Relaxed structures from a DFT study of interstitial C inside the layer in free-standing monolayer 1T-HfS2

They can include metastable forms and reference structures, such as a clean host or a free molecule. Learned potentials proposed many of the starting structures, and made any amorphous part.

A slab (CHf36S72, charge +1, net moment 1 μB), relaxed in HSE06:
109
Lattice="21.8967 0 0 -10.9484 18.9631 0 0 0 19" pbc="T T F"
S 9.094 1.055 7.846
S 12.796 1.051 7.83
S 10.936 4.202 7.837
S 14.631 4.186 7.842
S -1.813 7.34 7.815
S 1.821 7.337 7.846
S 5.46 7.349 7.846
S 9.106 7.371 7.837
S 12.767 7.371 7.813
S 16.427 7.352 7.796
S -3.654 10.533 7.763
S 0.006 10.526 7.771
S 3.661 10.534 7.797
S 7.308 10.557 7.829
S 10.941 10.579 7.841
S 14.58 10.551 7.795
S -5.498 13.724 7.814
S -1.83 13.707 7.771
S 1.842 13.706 7.781
S 5.504 13.727 7.84
S -3.684 16.872 7.846
S 0.004 16.867 7.797
S 3.691 16.867 7.841
S 16.523 1.028 7.918
S 18.324 4.135 7.905
S 7.239 4.18 7.893
S 9.151 13.796 7.918
S 12.742 13.802 7.904
S 20.314 0.904 8.036
S 5.346 1.01 7.993
S 0.019 4.138 8.009
S 3.547 4.126 7.994
S -7.356 16.912 8.008
S 7.359 16.891 7.973
S 10.939 17.141 8.034
S 1.465 0.847 8.381
C 10.816 18.887 8.523
Hf 14.599 6.326 9.242
Hf -5.47 9.484 9.207
Hf -1.831 9.494 9.206
Hf 1.821 9.495 9.223
Hf 5.472 9.49 9.249
Hf 12.778 9.481 9.242
Hf -3.642 12.632 9.206
Hf 0 12.643 9.194
Hf 3.646 12.644 9.227
Hf -1.815 15.793 9.224
Hf 1.824 15.799 9.227
Hf 0.006 18.958 9.249
Hf 14.591 -0.001 9.278
Hf 9.121 3.162 9.289
Hf 12.774 3.164 9.264
Hf 16.425 3.168 9.319
Hf -3.659 6.34 9.253
Hf 3.655 6.345 9.3
Hf 7.298 6.319 9.289
Hf 10.95 6.323 9.255
Hf -0.017 6.367 9.301
Hf 9.126 9.481 9.264
Hf -7.288 12.626 9.253
Hf 7.295 12.638 9.278
Hf 10.955 12.642 9.318
Hf -5.444 15.766 9.3
Hf 5.462 15.796 9.31
Hf -3.626 18.956 9.3
Hf 5.46 3.153 9.39
Hf 9.092 15.786 9.446
Hf 7.268 18.945 9.447
Hf -1.837 3.219 9.464
Hf -9.08 15.763 9.463
Hf 1.785 3.264 9.571
Hf -7.23 18.878 9.57
Hf 0.18 0.105 10.607
S -1.817 11.594 10.634
S 1.815 11.599 10.647
S 0.004 14.736 10.647
S 10.956 2.096 10.694
S 14.593 2.104 10.714
S 9.129 5.271 10.706
S 12.779 5.273 10.683
S 16.425 5.289 10.701
S -3.647 8.448 10.657
S 7.293 8.441 10.694
S 10.955 8.432 10.683
S 14.611 8.436 10.662
S -0.008 8.475 10.685
S 3.64 8.457 10.693
S -5.456 11.582 10.657
S 5.462 11.594 10.683
S 9.118 11.587 10.713
S 12.792 11.581 10.7
S -3.614 14.72 10.685
S 3.625 14.735 10.693
S -1.805 17.888 10.693
S 1.823 17.897 10.683
S 7.316 2.09 10.752
S 18.239 2.113 10.822
S -1.847 5.347 10.768
S 5.468 5.292 10.752
S 1.816 5.382 10.831
S -7.241 14.691 10.767
S 7.265 14.724 10.779
S 10.949 14.74 10.821
S -5.381 17.846 10.83
S 5.435 17.893 10.78
S 3.64 2.102 10.875
S 9.032 17.857 11.038
S -0.045 2.448 11.237
S -8.853 17.701 11.236

A slab (CHf36S72), relaxed in HSE06:
109
Lattice="21.8967 0 0 -10.9484 18.9631 0 0 0 19" pbc="T T F"
S 7.006 16.814 7.927
S 11.242 16.815 7.927
S 9.124 13.786 7.966
S 1.955 1.089 8.066
S 5.539 1.074 8.114
S 9.124 1.067 8.129
S 12.709 1.074 8.114
S 16.293 1.089 8.066
S 3.666 4.22 8.135
S 7.308 4.229 8.121
S 10.94 4.229 8.12
S 14.582 4.22 8.134
S 1.815 7.348 8.14
S 16.433 7.348 8.14
S 5.469 7.384 8.112
S 9.124 7.388 8.084
S 12.779 7.384 8.112
S -3.639 10.506 8.148
S -0.01 10.506 8.148
S 3.622 10.519 8.116
S 14.626 10.519 8.115
S 7.285 10.56 8.052
S 10.963 10.56 8.052
S -5.439 13.671 8.129
S -1.824 13.673 8.145
S 1.79 13.671 8.129
S 5.399 13.67 8.059
S 12.849 13.67 8.058
S -7.191 16.859 8.101
S -3.616 16.853 8.135
S -0.033 16.853 8.135
S 3.542 16.859 8.101
S 20.072 0.941 8.215
S -0.049 4.149 8.199
S 18.298 4.149 8.198
S -1.824 7.335 8.159
Hf 9.124 16.122 9.211
C 9.124 18.373 9.183
Hf 7.327 12.74 9.431
Hf 10.921 12.74 9.431
Hf 7.309 6.357 9.535
Hf 10.939 6.357 9.535
Hf 5.492 9.518 9.529
Hf 9.124 9.542 9.471
Hf 12.756 9.518 9.529
Hf -9.065 15.76 9.505
Hf 5.416 15.76 9.506
Hf -10.678 18.882 9.471
Hf 7.03 18.882 9.471
Hf -7.181 18.952 9.535
Hf 3.533 18.952 9.535
Hf 7.333 -0.002 9.571
Hf 10.915 -0.001 9.571
Hf 1.862 3.153 9.579
Hf 5.501 3.179 9.568
Hf 9.124 3.185 9.565
Hf 12.747 3.179 9.568
Hf 16.386 3.153 9.579
Hf 0.02 6.305 9.576
Hf 3.672 6.329 9.567
Hf 14.576 6.329 9.566
Hf 18.228 6.305 9.576
Hf -1.824 9.455 9.587
Hf 1.831 9.472 9.576
Hf 16.417 9.472 9.576
Hf -7.291 12.627 9.555
Hf -3.642 12.618 9.58
Hf -0.007 12.618 9.58
Hf 3.642 12.626 9.555
Hf -5.439 15.777 9.551
Hf -1.824 15.78 9.579
Hf 1.79 15.778 9.551
Hf -1.824 3.176 9.757
S 7.379 14.869 10.794
S 10.869 14.869 10.794
S 7.324 8.474 10.946
S 10.925 8.474 10.945
S 5.524 11.633 10.931
S 12.724 11.633 10.931
S 9.124 11.665 10.876
S 0.071 2.016 10.979
S 18.177 2.016 10.979
S 3.694 2.093 10.992
S 7.315 2.118 11.001
S 10.933 2.118 11.001
S 14.554 2.094 10.992
S 1.849 5.256 11.005
S 5.5 5.288 10.992
S 9.124 5.302 10.98
S 12.748 5.288 10.991
S 16.399 5.256 11.005
S -3.654 8.395 11.014
S 0.006 8.395 11.014
S 3.677 8.439 10.986
S 14.571 8.439 10.985
S -5.473 11.564 11.006
S -1.824 11.557 11.02
S 1.824 11.564 11.006
S -7.261 14.723 10.98
S -3.636 14.725 11.014
S -0.013 14.725 11.014
S 3.612 14.723 10.98
S -9.002 17.861 10.974
S -5.428 17.896 11.004
S -1.824 17.901 11.018
S 1.779 17.896 11.004
S 5.353 17.861 10.974
S 9.124 18.094 10.994
S -1.824 5.265 11.073

A slab (CHf36S72), relaxed in HSE06:
109
Lattice="21.8967 0 0 -10.9484 18.9631 0 0 0 19" pbc="T T F"
S 19.789 1.213 7.615
S 18.226 4.198 7.976
S -1.794 7.368 8.004
S 16.389 7.378 8.002
S -3.653 10.552 8.025
S 14.567 10.55 8.049
S 16.386 1.011 8.099
S 0.114 4.158 8.112
S 14.566 4.195 8.067
S 1.869 7.351 8.109
S 12.739 7.38 8.091
S 0.025 10.545 8.061
S 3.66 10.533 8.122
S 7.293 10.544 8.14
S 10.929 10.579 8.127
S -5.481 13.749 8.118
S -1.816 13.73 8.104
S 1.829 13.714 8.131
S 12.756 1.035 8.163
S 9.096 1.052 8.226
S 7.269 4.19 8.237
S 10.919 4.203 8.157
S 5.471 7.351 8.177
S 9.102 7.376 8.158
S 5.458 13.706 8.161
S 9.125 13.786 8.21
S 12.772 13.835 8.219
S 3.635 16.843 8.172
S 7.246 16.768 8.188
S -3.657 16.899 8.192
S -0.007 16.869 8.169
S 10.457 17.453 8.239
S 5.425 1.035 8.326
S 3.652 4.157 8.261
S -7.369 16.882 8.329
S 1.729 0.943 8.535
C 9.533 18.958 8.676
Hf 20.061 3.131 9.37
Hf 18.246 6.3 9.399
Hf -1.821 9.472 9.441
Hf 18.423 0.003 9.48
Hf 16.422 3.114 9.456
Hf -0.002 6.311 9.486
Hf 14.601 6.303 9.485
Hf 1.823 9.477 9.525
Hf 12.759 9.477 9.528
Hf 16.434 9.454 9.451
Hf -3.637 12.633 9.489
Hf 0.004 12.635 9.524
Hf 14.619 12.584 9.493
Hf 10.974 0.004 9.625
Hf 12.78 3.147 9.553
Hf 9.132 3.163 9.64
Hf 3.64 6.317 9.621
Hf 7.299 6.328 9.622
Hf 10.951 6.321 9.565
Hf 5.464 9.484 9.574
Hf 9.115 9.498 9.572
Hf 3.644 12.649 9.565
Hf 7.27 12.656 9.565
Hf 10.93 12.669 9.579
Hf -5.394 15.821 9.611
Hf -1.791 15.805 9.597
Hf 1.832 15.81 9.605
Hf 3.706 18.959 9.599
Hf 7.313 0.014 9.702
Hf 1.826 3.145 9.706
Hf 5.477 3.165 9.729
Hf 5.448 15.84 9.657
Hf 9.026 15.854 9.741
Hf 3.647 0.01 9.821
Hf -8.928 15.721 9.887
Hf 10.925 18.938 10.315
S -1.87 5.253 10.827
S 18.308 2.13 10.878
S 16.45 5.266 10.871
S -3.653 8.409 10.859
S -0.035 8.419 10.914
S 14.62 8.428 10.908
S -5.466 11.56 10.914
S -1.839 11.552 10.917
S 10.982 2.122 11.045
S 14.639 2.142 10.979
S 1.773 5.322 11.041
S 9.146 5.294 11.043
S 12.803 5.284 10.965
S 10.964 8.446 10.985
S 3.626 8.45 11.006
S 7.301 8.457 11.021
S 1.798 11.565 10.971
S 5.464 11.586 11.007
S 9.125 11.606 11.006
S 12.795 11.586 10.96
S -3.634 14.696 11.004
S -0.015 14.71 11.01
S 3.6 14.714 11.043
S 10.935 14.789 11.035
S 1.83 17.906 11.039
S 5.499 17.933 11.006
S 7.332 2.116 11.126
S -0.149 2.283 11.143
S 5.471 5.311 11.089
S -7.19 14.642 11.119
S 7.225 14.707 11.081
S -5.41 17.851 11.143
S -1.798 17.881 11.067
S 3.654 2.147 11.203
S -8.988 17.76 11.355
S 8.938 17.788 11.385

A slab (CHf36S72, charge -1, net moment 1 μB), relaxed in HSE06:
109
Lattice="21.8967 0 0 -10.9484 18.9631 0 0 0 19" pbc="T T F"
S 19.385 1.445 7.542
S 16.278 1.07 8.303
S 0.103 4.216 8.312
S 18.163 4.329 8.304
S 7.349 16.765 8.31
S 14.54 4.248 8.403
S -1.829 7.403 8.408
S 1.844 7.383 8.405
S 5.491 7.368 8.438
S -0.008 10.549 8.449
S 3.652 10.533 8.424
S 7.313 10.524 8.437
S 1.808 13.696 8.449
S 5.477 13.675 8.404
S 3.623 16.846 8.407
S 1.828 1.006 8.537
S 5.466 1.028 8.541
S 9.102 1.044 8.512
S 12.729 1.052 8.454
S 3.677 4.191 8.458
S 7.301 4.2 8.485
S 10.926 4.216 8.472
S 9.128 7.372 8.468
S 12.76 7.393 8.472
S 16.402 7.414 8.454
S 10.962 10.541 8.485
S -3.662 10.559 8.49
S 14.596 10.558 8.512
S -5.478 13.714 8.548
S -1.843 13.706 8.511
S 9.158 13.684 8.457
S 12.791 13.716 8.54
S -3.667 16.85 8.548
S -0.027 16.855 8.49
S 10.991 16.879 8.536
S -7.296 16.855 8.569
C 20.352 0.895 8.784
Hf 18.367 0.019 9.517
Hf 20.116 3.049 9.522
Hf 16.433 3.154 9.748
Hf -0.015 6.295 9.811
Hf 5.489 15.829 9.81
Hf 10.959 0.002 9.923
Hf 1.82 3.132 9.888
Hf 5.472 3.154 9.925
Hf 9.125 3.156 9.927
Hf 12.78 3.153 9.874
Hf -3.628 6.289 9.854
Hf 3.642 6.311 9.854
Hf 7.297 6.319 9.897
Hf 10.953 6.319 9.908
Hf 14.608 6.318 9.874
Hf -1.826 9.473 9.884
Hf 1.825 9.472 9.856
Hf 5.475 9.481 9.86
Hf 9.125 9.484 9.897
Hf 12.778 9.483 9.927
Hf 16.426 9.472 9.923
Hf 0.002 12.641 9.906
Hf 3.658 12.647 9.855
Hf 10.953 12.648 9.924
Hf 7.304 12.654 9.852
Hf 1.832 15.808 9.883
Hf 9.146 15.822 9.888
Hf 3.689 18.961 9.854
Hf 3.607 -0.001 10.002
Hf 7.288 -0.002 9.974
Hf -3.653 12.641 9.96
Hf -7.303 12.652 9.973
Hf -9.144 15.84 10.001
Hf -5.484 15.809 10.012
Hf -1.826 15.807 9.96
Hf 21.797 0.058 10.059
S 18.295 2.079 11.04
S -1.806 5.159 11.153
S 5.579 17.948 11.151
S 10.966 2.116 11.347
S 14.64 2.118 11.263
S -0.054 2.237 11.316
S 16.434 5.226 11.263
S 1.81 5.288 11.275
S 5.462 5.289 11.327
S 9.12 5.278 11.344
S 12.783 5.262 11.32
S -3.634 8.405 11.317
S 0.009 8.393 11.277
S 3.649 8.427 11.29
S 7.287 8.436 11.319
S 10.938 8.426 11.344
S 14.599 8.409 11.347
S -1.802 11.566 11.348
S 1.846 11.577 11.303
S 5.475 11.59 11.289
S 9.1 11.589 11.326
S 0.031 14.741 11.348
S 3.685 14.759 11.276
S 7.274 14.752 11.273
S 1.852 17.908 11.316
S 8.984 17.891 11.314
S 3.636 2.145 11.377
S 7.301 2.126 11.38
S -5.467 11.572 11.385
S 12.758 11.578 11.38
S -7.301 14.736 11.427
S -3.63 14.738 11.41
S 10.909 14.742 11.376
S -5.463 17.918 11.427
S -1.807 17.912 11.385
S -9.109 17.901 11.458

A slab (CHf36S72, charge -1, net moment 1 μB), relaxed in HSE06:
109
Lattice="21.8967 0 0 -10.9484 18.9631 0 0 0 19" pbc="T T F"
S 9.124 13.706 7.926
S 20.071 0.874 7.998
S 1.948 1.105 8.017
S 5.519 1.072 7.983
S 9.123 1.061 7.952
S 12.729 1.072 7.98
S 16.301 1.105 8.014
S 3.682 4.242 8.01
S 7.31 4.241 7.966
S 10.937 4.241 7.963
S 14.565 4.243 8.006
S 5.473 7.404 7.981
S 9.123 7.412 7.965
S 12.775 7.404 7.978
S -3.625 10.493 8.048
S -0.023 10.493 8.049
S 3.622 10.529 8.011
S 14.627 10.53 8.008
S 7.293 10.575 7.979
S 10.955 10.575 7.978
S -5.449 13.681 7.999
S -1.824 13.665 8.015
S 1.8 13.68 7.999
S 5.449 13.712 7.994
S 12.799 13.712 7.994
S -3.634 16.846 7.984
S -0.015 16.846 7.984
S -7.257 16.871 8
S 3.609 16.87 7.997
S 7.234 16.947 8.02
S 11.015 16.948 8.021
S -1.823 7.3 8.115
S 1.775 7.333 8.063
S 16.474 7.334 8.06
S -0.076 4.092 8.201
S 18.326 4.093 8.198
Hf 9.125 15.791 9.258
Hf 5.513 3.176 9.431
Hf 9.124 3.17 9.396
Hf 12.735 3.176 9.427
Hf 3.659 6.334 9.437
Hf 7.308 6.341 9.404
Hf 10.94 6.341 9.402
Hf 14.589 6.335 9.433
Hf 5.469 9.496 9.418
Hf 9.124 9.512 9.404
Hf 12.779 9.496 9.415
Hf -7.274 12.645 9.432
Hf 3.625 12.645 9.434
Hf 7.278 12.667 9.423
Hf 10.97 12.667 9.423
Hf -9.08 15.817 9.425
Hf -5.442 15.794 9.433
Hf -1.824 15.786 9.431
Hf 1.793 15.794 9.432
Hf 5.432 15.818 9.424
Hf -3.615 18.96 9.415
Hf -0.035 18.96 9.413
Hf 3.771 0.005 9.457
Hf 14.476 0.005 9.453
Hf 0.273 0.079 9.524
Hf 17.977 0.081 9.521
Hf 1.888 3.194 9.494
Hf 16.359 3.195 9.489
Hf -5.456 9.449 9.465
Hf -1.824 9.429 9.523
Hf 1.808 9.45 9.467
Hf -3.64 12.618 9.461
Hf -0.009 12.618 9.462
Hf -0.027 6.221 9.56
Hf 18.275 6.222 9.558
C 20.073 0.588 9.81
Hf 20.074 2.839 9.778
S 10.914 2.111 10.849
S 9.125 5.287 10.838
S 7.311 8.454 10.841
S 10.938 8.454 10.839
S 9.124 11.625 10.836
S 7.344 14.812 10.81
S 10.904 14.811 10.81
S 9.124 18.025 10.791
S 3.763 2.103 10.894
S 7.335 2.111 10.852
S 14.485 2.104 10.89
S 1.903 5.294 10.939
S 5.513 5.29 10.857
S 12.736 5.29 10.853
S 16.345 5.294 10.935
S -3.664 8.402 10.941
S 0.015 8.402 10.942
S 3.678 8.444 10.879
S 14.57 8.443 10.876
S -5.478 11.578 10.884
S -1.824 11.574 10.916
S 1.83 11.579 10.885
S 5.485 11.613 10.86
S 12.764 11.613 10.859
S -7.281 14.741 10.869
S -3.638 14.732 10.881
S -0.01 14.733 10.882
S 3.633 14.742 10.868
S -8.992 17.873 10.935
S -5.406 17.889 10.893
S -1.824 17.894 10.863
S 1.758 17.89 10.89
S 5.344 17.875 10.931
S -1.825 5.178 11.026
S 0.291 2.149 11.074
S 17.957 2.15 11.07

A slab (CHf36S72, net moment 2 μB), relaxed in HSE06:
109
Lattice="21.8967 0 0 -10.9484 18.9631 0 0 0 19" pbc="T T F"
S 19.597 0.788 7.465
S 12.765 1.059 8.544
S 16.378 1.092 8.497
S 14.599 4.222 8.549
S 5.471 13.691 8.545
S 9.128 13.697 8.549
S 7.306 16.803 8.497
S 3.644 16.856 8.534
S 1.794 1.066 8.616
S 5.461 1.061 8.583
S 9.116 1.059 8.562
S -0.009 4.187 8.617
S 3.64 4.212 8.598
S 7.291 4.217 8.575
S 10.943 4.219 8.557
S 18.297 4.188 8.587
S -1.814 7.364 8.575
S 1.822 7.365 8.584
S 5.47 7.372 8.575
S 9.12 7.376 8.564
S 12.774 7.378 8.557
S 16.434 7.369 8.561
S -3.645 10.534 8.56
S 0.001 10.531 8.564
S 3.647 10.531 8.563
S 7.297 10.533 8.558
S 10.948 10.538 8.557
S 14.6 10.539 8.556
S -5.475 13.704 8.559
S -1.826 13.698 8.557
S 1.822 13.693 8.551
S 12.771 13.712 8.56
S -7.305 16.876 8.574
S -3.655 16.864 8.563
S -0.006 16.86 8.551
S 10.947 16.917 8.586
C 20.212 1.136 8.931
Hf 18.295 0.03 9.801
Hf 3.641 0.008 10.023
Hf 7.298 0.003 10.001
Hf 10.952 0.005 9.984
Hf 14.609 -0.001 9.972
Hf 1.832 3.168 10.049
Hf 5.478 3.164 10.02
Hf 9.126 3.163 9.997
Hf 12.777 3.159 9.979
Hf 16.427 3.163 9.979
Hf -3.643 6.313 9.998
Hf 0 6.316 10.025
Hf 3.652 6.327 10.021
Hf 7.301 6.326 10.006
Hf 10.95 6.324 9.993
Hf 14.598 6.322 9.988
Hf -5.472 9.482 9.989
Hf -1.824 9.481 10
Hf 1.824 9.484 10.003
Hf 5.475 9.487 9.998
Hf 9.124 9.487 9.993
Hf 12.774 9.486 9.99
Hf -7.3 12.649 9.988
Hf -3.65 12.645 9.989
Hf 0 12.644 9.991
Hf 3.653 12.648 9.985
Hf 10.946 12.647 9.988
Hf 7.297 12.651 9.98
Hf -9.131 15.817 9.997
Hf -5.478 15.809 9.999
Hf -1.826 15.807 9.99
Hf 1.825 15.806 9.974
Hf 5.476 15.818 9.972
Hf 9.126 15.81 9.98
Hf -0.018 0.031 10.093
Hf -1.809 3.135 10.095
S 5.536 17.949 11.334
S 18.215 2.047 11.396
S 7.308 2.108 11.439
S 10.955 2.108 11.421
S 14.6 2.103 11.409
S 5.481 5.275 11.448
S 9.13 5.271 11.431
S 12.777 5.266 11.419
S 16.421 5.26 11.42
S -3.651 8.426 11.427
S -0.002 8.436 11.441
S 3.652 8.44 11.441
S 7.302 8.437 11.432
S 10.951 8.433 11.424
S 14.6 8.43 11.42
S -5.475 11.591 11.42
S -1.826 11.593 11.425
S 1.826 11.597 11.425
S 5.476 11.599 11.422
S 9.121 11.597 11.42
S 12.773 11.594 11.42
S -7.304 14.753 11.426
S -3.649 14.751 11.424
S 0.005 14.755 11.417
S 3.655 14.762 11.408
S 7.294 14.759 11.409
S 10.939 14.757 11.42
S -5.471 17.909 11.439
S -1.82 17.912 11.424
S 1.835 17.914 11.408
S 9.053 17.917 11.396
S 0.021 2.122 11.535
S 3.662 2.108 11.465
S -1.83 5.282 11.47
S 1.828 5.283 11.466
S -9.117 17.903 11.469

A slab (CHf36S72, charge -2), relaxed in HSE06:
109
Lattice="21.8967 0 0 -10.9484 18.9631 0 0 0 19" pbc="T T F"
S 19.336 1.464 7.547
S 16.24 1.054 8.278
S 0.102 4.204 8.295
S 18.144 4.35 8.274
S 7.346 16.752 8.3
S 3.69 4.179 8.443
S 14.518 4.245 8.388
S -1.827 7.392 8.41
S 1.842 7.369 8.402
S 5.496 7.355 8.434
S 3.653 10.521 8.427
S 7.315 10.507 8.435
S 5.476 13.664 8.407
S 9.161 13.659 8.446
S 3.622 16.831 8.418
S 1.88 0.994 8.506
S 5.484 1.009 8.54
S 9.11 1.027 8.521
S 12.722 1.035 8.461
S 7.307 4.184 8.485
S 10.922 4.203 8.475
S 9.129 7.358 8.468
S 12.757 7.382 8.472
S 16.401 7.407 8.454
S -3.654 10.543 8.499
S -0.007 10.535 8.458
S 10.965 10.524 8.483
S 14.602 10.541 8.516
S -1.835 13.69 8.524
S 1.811 13.684 8.462
S 12.804 13.69 8.538
S -0.019 16.838 8.505
S 11.014 16.819 8.507
S -5.465 13.695 8.555
S -7.277 16.831 8.566
S -3.655 16.83 8.557
C 20.406 0.847 8.734
Hf 18.426 0.066 9.469
Hf 20.093 2.953 9.467
Hf 16.449 3.132 9.692
Hf -0.029 6.248 9.808
Hf 3.635 6.286 9.841
Hf 7.31 12.652 9.845
Hf 5.511 15.844 9.816
Hf 1.799 3.1 9.859
Hf 5.463 3.132 9.918
Hf 9.127 3.139 9.931
Hf 12.79 3.135 9.873
Hf 7.296 6.302 9.894
Hf 10.957 6.303 9.908
Hf 14.617 6.3 9.869
Hf 18.278 6.252 9.857
Hf -1.822 9.446 9.897
Hf 1.825 9.447 9.858
Hf 5.475 9.467 9.858
Hf 9.127 9.474 9.894
Hf 12.782 9.47 9.926
Hf 16.431 9.45 9.928
Hf 0.011 12.623 9.919
Hf 3.668 12.639 9.862
Hf 10.957 12.646 9.919
Hf 1.845 15.799 9.904
Hf 9.151 15.834 9.862
Hf 0.021 18.952 9.937
Hf 3.714 18.952 9.865
Hf 21.767 0.061 9.991
Hf -3.649 12.622 9.972
Hf 14.595 12.642 9.977
Hf -9.146 15.843 10.002
Hf -5.482 15.794 10.022
Hf -1.819 15.793 9.975
Hf -7.356 18.942 10.003
Hf -3.661 18.947 9.981
S 18.268 2.083 11.03
S -1.809 5.134 11.15
S 16.428 5.203 11.249
S 5.59 17.944 11.156
S 14.647 2.118 11.254
S -0.047 2.215 11.282
S 1.815 5.265 11.262
S 5.462 5.273 11.321
S 9.12 5.266 11.347
S 12.784 5.25 11.321
S -3.634 8.387 11.323
S 0.015 8.369 11.279
S 3.654 8.407 11.287
S 7.289 8.421 11.317
S 10.938 8.413 11.345
S 14.598 8.392 11.35
S 1.854 11.557 11.309
S 5.483 11.574 11.29
S 9.103 11.575 11.323
S 3.697 14.744 11.286
S 7.286 14.738 11.267
S 1.857 17.896 11.331
S 8.997 17.876 11.285
S 3.636 2.133 11.368
S 7.302 2.115 11.384
S 10.968 2.107 11.356
S -1.796 11.548 11.36
S -5.463 11.553 11.392
S 12.758 11.562 11.381
S -7.29 14.712 11.431
S -3.622 14.719 11.421
S 0.037 14.723 11.364
S 10.91 14.727 11.369
S -5.45 17.9 11.433
S -1.802 17.898 11.397
S -9.082 17.872 11.453

A slab (CHf36S72, charge +2), relaxed in rev-vdW-DF2:
109
Lattice="21.7761 0 0 -10.888 18.8586 0 0 0 19" pbc="T T F"
S 20.007 0.772 7.842
S -1.777 7.277 7.819
S 16.321 7.298 7.801
S -3.639 10.471 7.754
S 0.026 10.461 7.783
S 14.481 10.484 7.801
S -1.815 13.65 7.783
S 1.83 13.628 7.825
S -5.474 13.681 7.819
S 10.669 16.943 7.845
S 12.705 1.052 7.91
S 14.539 4.148 7.907
S 18.23 4.082 7.941
S 10.874 4.18 7.946
S 1.856 7.275 7.906
S 9.058 7.326 7.946
S 12.684 7.322 7.878
S 3.652 10.456 7.864
S 7.264 10.475 7.91
S 10.863 10.517 7.907
S 5.451 13.621 7.897
S 12.651 13.747 7.942
S -3.659 16.828 7.906
S -0.006 16.793 7.864
S 3.634 16.768 7.897
S 16.394 1.002 7.977
S 9.047 1.069 7.967
S 7.222 4.169 8.043
S 5.45 7.299 7.966
S 9.066 13.696 7.978
S 7.244 16.754 8.048
S 5.382 1.066 8.123
S 0.055 4.067 8.075
S 3.614 4.126 8.122
S -7.338 16.872 8.075
S 1.706 0.983 8.461
C 10.224 18.478 8.492
Hf 18.129 6.305 9.238
Hf -5.445 9.428 9.218
Hf -1.818 9.432 9.198
Hf 14.525 12.546 9.238
Hf -3.628 12.567 9.198
Hf -0.015 12.563 9.221
Hf 0.023 6.322 9.335
Hf 14.513 6.283 9.308
Hf 1.811 9.436 9.283
Hf 12.698 9.427 9.309
Hf 3.6 12.551 9.3
Hf -5.4 15.717 9.335
Hf -1.809 15.708 9.283
Hf 1.782 15.699 9.3
Hf 10.876 0.001 9.365
Hf 16.323 3.136 9.392
Hf 9.091 3.156 9.444
Hf 12.703 3.152 9.377
Hf 7.279 6.295 9.444
Hf 10.896 6.29 9.371
Hf 5.439 9.418 9.365
Hf 9.081 9.424 9.377
Hf 7.229 12.522 9.355
Hf 10.878 12.568 9.392
Hf 5.364 15.668 9.364
Hf 3.571 18.857 9.355
Hf 7.291 0.009 9.452
Hf -1.807 3.249 9.536
Hf 3.654 6.309 9.452
Hf -8.975 15.67 9.539
Hf 7.134 18.788 9.549
Hf 5.485 3.166 9.594
Hf 8.95 15.641 9.551
Hf 3.727 0.011 9.674
Hf 1.874 3.221 9.673
Hf 0.251 0.144 10.368
S -3.628 8.392 10.668
S -0.037 8.421 10.725
S 14.551 8.4 10.716
S -5.434 11.52 10.668
S -1.833 11.513 10.656
S 1.77 11.523 10.722
S -3.614 14.615 10.725
S -0.023 14.629 10.723
S 10.924 2.077 10.84
S 14.523 2.082 10.822
S -1.847 5.325 10.822
S 12.737 5.253 10.8
S 16.359 5.266 10.754
S 3.601 8.441 10.816
S 7.261 8.421 10.84
S 10.918 8.403 10.8
S 5.411 11.534 10.793
S 9.066 11.536 10.821
S 12.74 11.533 10.754
S -7.199 14.596 10.823
S 3.566 14.631 10.788
S -1.776 17.755 10.817
S 1.807 17.777 10.794
S 7.325 2.075 10.942
S 18.161 2.074 10.863
S 5.46 5.305 10.942
S 9.111 5.26 10.87
S 1.79 5.377 10.942
S 7.172 14.618 10.885
S 10.877 14.69 10.863
S -5.335 17.719 10.943
S 5.359 17.76 10.884
S 9.036 17.788 11.005
S 3.689 2.129 11.098
S -0.052 2.385 11.246
S -8.845 17.62 11.246
